Relaxed surfaces of TaIr5NbZn2 (C2/m)

Miller indices refer to the conventional cell with roughly a = 9.5 Å, b = 5.6 Å, c = 40.4 Å, beta = 93.4°. A slab's termination, or an adsorbate's site, needn't be the most stable one. Unless it was free, the lattice is the bulk crystal's, which may come from another functional.

A (001) slab (40 Ir, 8 Nb, 8 Ta and 16 Zn atoms), relaxed in r2SCAN:
72
Lattice="5.5091 0 0 2.7216 4.7899 0 0 0 53.1283" pbc="T T F"
Zn 4.106 2.389 7.291
Zn 2.759 0 7.428
Zn 1.363 2.399 7.428
Zn 8.2 4.772 7.399
Zn 4.167 0.809 9.614
Zn 5.379 3.131 9.595
Zn 2.761 3.223 9.614
Ir 1.472 0.857 9.678
Ir 5.319 1.473 11.924
Ir 3.909 3.897 11.924
Nb 6.646 3.868 11.889
Ta 2.592 1.508 11.962
Ir 4.02 2.339 14.16
Ir 6.797 2.346 14.185
Ir 5.398 4.751 14.185
Nb 8.197 4.77 14.201
Ir 4.028 0.746 16.438
Ir 2.639 3.134 16.438
Ta 5.386 3.135 16.439
Ir 1.267 0.738 16.463
Ta 2.648 1.541 18.666
Ir 5.422 1.55 18.698
Ir 4.026 3.948 18.698
Ir 6.776 3.943 18.708
Zn 4.094 2.383 20.947
Ir 6.85 2.381 20.939
Ir 5.454 4.779 20.939
Nb 8.205 4.775 20.941
Ir 1.409 0.82 23.174
Ir 4.16 0.809 23.193
Ir 2.758 3.217 23.193
Nb 5.55 3.23 23.218
Ta 2.779 1.617 25.417
Ir 5.537 1.622 25.448
Ir 4.145 4.013 25.448
Ir 6.904 4.018 25.436
Ta 0.068 0.039 27.711
Ir 2.819 0.035 27.68
Ir 1.423 2.434 27.68
Ir 4.173 2.429 27.692
Ir 4.197 0.848 29.935
Ir 2.81 3.23 29.935
Nb 5.528 3.217 29.91
Ir 1.438 0.837 29.954
Nb 2.873 1.672 32.188
Ir 5.624 1.668 32.189
Ir 4.228 4.065 32.189
Zn 6.984 4.064 32.181
Ir 2.935 0.107 34.431
Ir 1.543 2.499 34.431
Ir 4.302 2.503 34.421
Ta 0.199 0.116 34.462
Ir 1.58 0.919 36.665
Ir 4.328 0.911 36.69
Ir 2.93 3.313 36.69
Ta 5.691 3.312 36.689
Nb 2.881 1.676 38.927
Ir 5.68 1.696 38.944
Ir 4.281 4.101 38.944
Ir 7.058 4.107 38.968
Ta 0.255 0.149 41.166
Ir 3.037 0.184 41.204
Ir 1.66 2.55 41.204
Nb 4.432 2.579 41.239
Ir 1.375 0.8 43.45
Zn 4.189 0.848 43.515
Zn 2.807 3.223 43.515
Zn 5.698 3.316 43.533
Zn 2.878 1.675 45.729
Zn 5.597 1.657 45.7
Zn 4.205 4.048 45.7
Zn 6.972 4.057 45.837

A (001) slab with H added as an adsorbate (1 H, 40 Ir, 8 Nb, 8 Ta and 16 Zn atoms), relaxed in r2SCAN with the first 64 atoms held:
73
Lattice="5.5091 0 0 2.7216 4.7899 0 0 0 53.1283" pbc="T T F"
Zn 4.106 2.389 6.041
Zn 8.2 4.772 6.149
Zn 2.759 0 6.178
Zn 1.363 2.399 6.178
Zn 5.379 3.131 8.345
Zn 4.167 0.809 8.364
Ir 1.472 0.857 8.428
Zn 2.761 3.223 8.364
Nb 6.646 3.868 10.639
Ta 2.592 1.508 10.712
Ir 5.319 1.473 10.674
Ir 3.909 3.897 10.674
Ir 4.02 2.339 12.91
Ir 6.797 2.346 12.935
Ir 5.398 4.751 12.935
Nb 8.197 4.77 12.951
Ir 1.267 0.738 15.213
Ir 4.028 0.746 15.188
Ir 2.639 3.134 15.188
Ta 5.386 3.135 15.189
Ta 2.648 1.541 17.416
Ir 5.422 1.55 17.448
Ir 4.026 3.948 17.448
Ir 6.776 3.943 17.458
Zn 4.094 2.383 19.697
Ir 6.85 2.381 19.689
Ir 5.454 4.779 19.689
Nb 8.205 4.775 19.691
Ir 1.409 0.82 21.924
Ir 4.16 0.809 21.943
Ir 2.758 3.217 21.943
Nb 5.55 3.23 21.968
Ta 2.779 1.617 24.167
Ir 5.537 1.622 24.198
Ir 4.145 4.013 24.198
Ir 6.904 4.018 24.186
Ir 2.819 0.035 26.43
Ir 1.423 2.434 26.43
Ir 4.173 2.429 26.442
Ta 0.068 0.039 26.461
Ir 1.438 0.837 28.704
Ir 4.197 0.848 28.685
Ir 2.81 3.23 28.685
Nb 5.528 3.217 28.66
Nb 2.873 1.672 30.938
Ir 5.624 1.668 30.939
Ir 4.228 4.065 30.939
Zn 6.984 4.064 30.931
Ta 0.199 0.116 33.212
Ir 2.935 0.107 33.181
Ir 1.543 2.499 33.181
Ir 4.302 2.503 33.171
Ir 1.58 0.919 35.415
Ir 4.328 0.911 35.44
Ir 2.93 3.313 35.44
Ta 5.691 3.312 35.439
Nb 2.881 1.676 37.677
Ir 5.68 1.696 37.694
Ir 4.281 4.101 37.694
Ir 7.058 4.107 37.718
Ta 0.255 0.149 39.916
Ir 3.037 0.184 39.954
Ir 1.66 2.55 39.954
Nb 4.432 2.579 39.989
Zn 4.247 0.931 42.247
Zn 2.907 3.232 42.247
Zn 5.756 3.35 42.217
Ir 1.459 0.849 42.272
Zn 0.068 0.039 44.379
Zn 2.914 0.14 44.405
Zn 1.561 2.465 44.405
Zn 4.028 2.344 45.014
H 5.549 3.229 45.197

A (001) slab with H added as an adsorbate (1 H, 40 Ir, 8 Nb, 8 Ta and 16 Zn atoms), relaxed in r2SCAN with the first 64 atoms held:
73
Lattice="5.5091 0 0 2.7216 4.7899 0 0 0 53.1283" pbc="T T F"
Zn 4.106 2.389 6.041
Zn 8.2 4.772 6.149
Zn 2.759 0 6.178
Zn 1.363 2.399 6.178
Zn 5.379 3.131 8.345
Zn 4.167 0.809 8.364
Ir 1.472 0.857 8.428
Zn 2.761 3.223 8.364
Nb 6.646 3.868 10.639
Ta 2.592 1.508 10.712
Ir 5.319 1.473 10.674
Ir 3.909 3.897 10.674
Ir 4.02 2.339 12.91
Ir 6.797 2.346 12.935
Ir 5.398 4.751 12.935
Nb 8.197 4.77 12.951
Ir 1.267 0.738 15.213
Ir 4.028 0.746 15.188
Ir 2.639 3.134 15.188
Ta 5.386 3.135 15.189
Ta 2.648 1.541 17.416
Ir 5.422 1.55 17.448
Ir 4.026 3.948 17.448
Ir 6.776 3.943 17.458
Zn 4.094 2.383 19.697
Ir 6.85 2.381 19.689
Ir 5.454 4.779 19.689
Nb 8.205 4.775 19.691
Ir 1.409 0.82 21.924
Ir 4.16 0.809 21.943
Ir 2.758 3.217 21.943
Nb 5.55 3.23 21.968
Ta 2.779 1.617 24.167
Ir 5.537 1.622 24.198
Ir 4.145 4.013 24.198
Ir 6.904 4.018 24.186
Ir 2.819 0.035 26.43
Ir 1.423 2.434 26.43
Ir 4.173 2.429 26.442
Ta 0.068 0.039 26.461
Ir 1.438 0.837 28.704
Ir 4.197 0.848 28.685
Ir 2.81 3.23 28.685
Nb 5.528 3.217 28.66
Nb 2.873 1.672 30.938
Ir 5.624 1.668 30.939
Ir 4.228 4.065 30.939
Zn 6.984 4.064 30.931
Ta 0.199 0.116 33.212
Ir 2.935 0.107 33.181
Ir 1.543 2.499 33.181
Ir 4.302 2.503 33.171
Ir 1.58 0.919 35.415
Ir 4.328 0.911 35.44
Ir 2.93 3.313 35.44
Ta 5.691 3.312 35.439
Nb 2.881 1.676 37.677
Ir 5.68 1.696 37.694
Ir 4.281 4.101 37.694
Ir 7.058 4.107 37.718
Ta 0.255 0.149 39.916
Ir 3.037 0.184 39.954
Ir 1.66 2.55 39.954
Nb 4.432 2.579 39.989
Ir 1.407 0.767 42.206
Zn 4.198 0.832 42.247
Zn 2.826 3.17 42.297
Zn 5.762 3.227 42.293
Zn 4.291 3.999 44.316
Zn 5.652 1.563 44.51
Zn 2.964 1.596 44.555
Zn 6.994 4.024 44.682
H 1.596 2.267 45.492

A (001) slab with H added as an adsorbate (1 H, 40 Ir, 8 Nb, 8 Ta and 16 Zn atoms), relaxed in r2SCAN with the first 64 atoms held:
73
Lattice="5.5091 0 0 2.7216 4.7899 0 0 0 53.1283" pbc="T T F"
Zn 4.106 2.389 6.041
Zn 8.2 4.772 6.149
Zn 2.759 0 6.178
Zn 1.363 2.399 6.178
Zn 5.379 3.131 8.345
Zn 4.167 0.809 8.364
Ir 1.472 0.857 8.428
Zn 2.761 3.223 8.364
Nb 6.646 3.868 10.639
Ta 2.592 1.508 10.712
Ir 5.319 1.473 10.674
Ir 3.909 3.897 10.674
Ir 4.02 2.339 12.91
Ir 6.797 2.346 12.935
Ir 5.398 4.751 12.935
Nb 8.197 4.77 12.951
Ir 1.267 0.738 15.213
Ir 4.028 0.746 15.188
Ir 2.639 3.134 15.188
Ta 5.386 3.135 15.189
Ta 2.648 1.541 17.416
Ir 5.422 1.55 17.448
Ir 4.026 3.948 17.448
Ir 6.776 3.943 17.458
Zn 4.094 2.383 19.697
Ir 6.85 2.381 19.689
Ir 5.454 4.779 19.689
Nb 8.205 4.775 19.691
Ir 1.409 0.82 21.924
Ir 4.16 0.809 21.943
Ir 2.758 3.217 21.943
Nb 5.55 3.23 21.968
Ta 2.779 1.617 24.167
Ir 5.537 1.622 24.198
Ir 4.145 4.013 24.198
Ir 6.904 4.018 24.186
Ir 2.819 0.035 26.43
Ir 1.423 2.434 26.43
Ir 4.173 2.429 26.442
Ta 0.068 0.039 26.461
Ir 1.438 0.837 28.704
Ir 4.197 0.848 28.685
Ir 2.81 3.23 28.685
Nb 5.528 3.217 28.66
Nb 2.873 1.672 30.938
Ir 5.624 1.668 30.939
Ir 4.228 4.065 30.939
Zn 6.984 4.064 30.931
Ta 0.199 0.116 33.212
Ir 2.935 0.107 33.181
Ir 1.543 2.499 33.181
Ir 4.302 2.503 33.171
Ir 1.58 0.919 35.415
Ir 4.328 0.911 35.44
Ir 2.93 3.313 35.44
Ta 5.691 3.312 35.439
Nb 2.881 1.676 37.677
Ir 5.68 1.696 37.694
Ir 4.281 4.101 37.694
Ir 7.058 4.107 37.718
Ta 0.255 0.149 39.916
Ir 3.037 0.184 39.954
Ir 1.66 2.55 39.954
Nb 4.432 2.579 39.989
Ir 1.364 0.794 42.162
Zn 4.139 0.886 42.306
Zn 2.816 3.161 42.306
Zn 5.694 3.314 42.355
H 0.469 0.273 43.406
Zn 2.925 1.702 44.637
Zn 5.701 1.725 44.806
Zn 4.317 4.105 44.806
Zn 6.99 4.068 44.769

A (001) slab (40 Ir, 8 Nb, 8 Ta and 16 Zn atoms), relaxed in r2SCAN with the first 64 atoms held:
72
Lattice="5.5091 0 0 2.7216 4.7899 0 0 0 53.1283" pbc="T T F"
Zn 4.106 2.389 6.041
Zn 8.2 4.772 6.149
Zn 2.759 0 6.178
Zn 1.363 2.399 6.178
Zn 5.379 3.131 8.345
Zn 4.167 0.809 8.364
Ir 1.472 0.857 8.428
Zn 2.761 3.223 8.364
Nb 6.646 3.868 10.639
Ta 2.592 1.508 10.712
Ir 5.319 1.473 10.674
Ir 3.909 3.897 10.674
Ir 4.02 2.339 12.91
Ir 6.797 2.346 12.935
Ir 5.398 4.751 12.935
Nb 8.197 4.77 12.951
Ir 1.267 0.738 15.213
Ir 4.028 0.746 15.188
Ir 2.639 3.134 15.188
Ta 5.386 3.135 15.189
Ta 2.648 1.541 17.416
Ir 5.422 1.55 17.448
Ir 4.026 3.948 17.448
Ir 6.776 3.943 17.458
Zn 4.094 2.383 19.697
Ir 6.85 2.381 19.689
Ir 5.454 4.779 19.689
Nb 8.205 4.775 19.691
Ir 1.409 0.82 21.924
Ir 4.16 0.809 21.943
Ir 2.758 3.217 21.943
Nb 5.55 3.23 21.968
Ta 2.779 1.617 24.167
Ir 5.537 1.622 24.198
Ir 4.145 4.013 24.198
Ir 6.904 4.018 24.186
Ir 2.819 0.035 26.43
Ir 1.423 2.434 26.43
Ir 4.173 2.429 26.442
Ta 0.068 0.039 26.461
Ir 1.438 0.837 28.704
Ir 4.197 0.848 28.685
Ir 2.81 3.23 28.685
Nb 5.528 3.217 28.66
Nb 2.873 1.672 30.938
Ir 5.624 1.668 30.939
Ir 4.228 4.065 30.939
Zn 6.984 4.064 30.931
Ta 0.199 0.116 33.212
Ir 2.935 0.107 33.181
Ir 1.543 2.499 33.181
Ir 4.302 2.503 33.171
Ir 1.58 0.919 35.415
Ir 4.328 0.911 35.44
Ir 2.93 3.313 35.44
Ta 5.691 3.312 35.439
Nb 2.881 1.676 37.677
Ir 5.68 1.696 37.694
Ir 4.281 4.101 37.694
Ir 7.058 4.107 37.718
Ta 0.255 0.149 39.916
Ir 3.037 0.184 39.954
Ir 1.66 2.55 39.954
Nb 4.432 2.579 39.989
Ir 1.438 0.837 42.224
Zn 4.223 0.899 42.255
Zn 2.868 3.227 42.255
Zn 5.699 3.316 42.253
Zn 0.061 0.036 44.407
Zn 2.865 0.026 44.422
Zn 1.438 2.478 44.422
Zn 4.194 2.441 44.694
